Relaxed surfaces of Zn2SSe (R3m)

Miller indices refer to the conventional cell with roughly a = 3.9 Å, c = 19.1 Å. A slab's termination, or an adsorbate's site, needn't be the most stable one. Unless it was free, the lattice is the bulk crystal's, which may come from another functional.

A (11-20) slab (7 S, 7 Se and 14 Zn atoms), relaxed in r2SCAN+rVV10:
28
Lattice="6.7408 0 0 2.2469 6.3614 0 0 0 25.6153" pbc="T T F"
Se 2.197 3.878 6.681
S 4.494 0.673 6.96
Zn 4.22 2.868 7.355
Zn 8.74 6.108 7.491
Zn 1.207 3.072 8.749
Zn 3.426 0.014 8.899
Se 5.679 3.931 8.897
S 1.187 0.742 8.973
Se 2.283 3.919 10.807
Zn 0.048 0.011 10.908
S 4.544 0.727 10.873
Zn 4.55 3.053 10.865
Zn 3.429 0.015 12.808
S 1.188 0.741 12.808
Zn 1.192 3.069 12.808
Se 5.671 3.933 12.808
Zn 0.048 0.011 14.708
S 4.544 0.727 14.742
Zn 4.55 3.053 14.751
Se 2.283 3.919 14.808
S 1.187 0.742 16.642
Zn 3.426 0.014 16.717
Se 5.679 3.931 16.718
Zn 1.207 3.072 16.866
Zn 8.74 6.108 18.124
Zn 4.22 2.868 18.26
S 4.494 0.673 18.655
Se 2.197 3.878 18.935

A (01-18) slab (7 S, 7 Se and 14 Zn atoms), relaxed in r2SCAN+rVV10 with the first 12 atoms held:
28
Lattice="3.8918 0 0 0 11.0112 0 0 0 25.7393" pbc="T T F"
Se 1.946 1.339 10.933
S 1.946 6.833 10.916
Zn 0 10.925 10.864
Zn 0 5.502 10.981
Zn 1.946 8.174 12.811
Zn 1.946 2.751 12.928
S 0 4.082 12.864
Se 0 9.599 12.88
S 1.946 1.331 14.811
Zn 0 5.423 14.759
Se 1.946 6.848 14.827
Zn 0 0 14.875
Se 1.946 7.084 6.791
S 1.946 1.257 6.99
Zn 0 5.908 7.411
Zn 0 0.24 7.553
Zn 1.946 2.639 8.837
Se 0 4.101 8.953
Zn 1.946 8.189 8.962
S 0 9.512 9.035
S 0 9.585 16.723
Zn 1.946 2.58 16.828
Se 0 4.046 16.776
Zn 1.946 8.27 16.849
Zn 0 5.944 18.24
Zn 0 0.223 18.277
S 1.946 6.988 18.765
Se 1.946 1.367 18.942
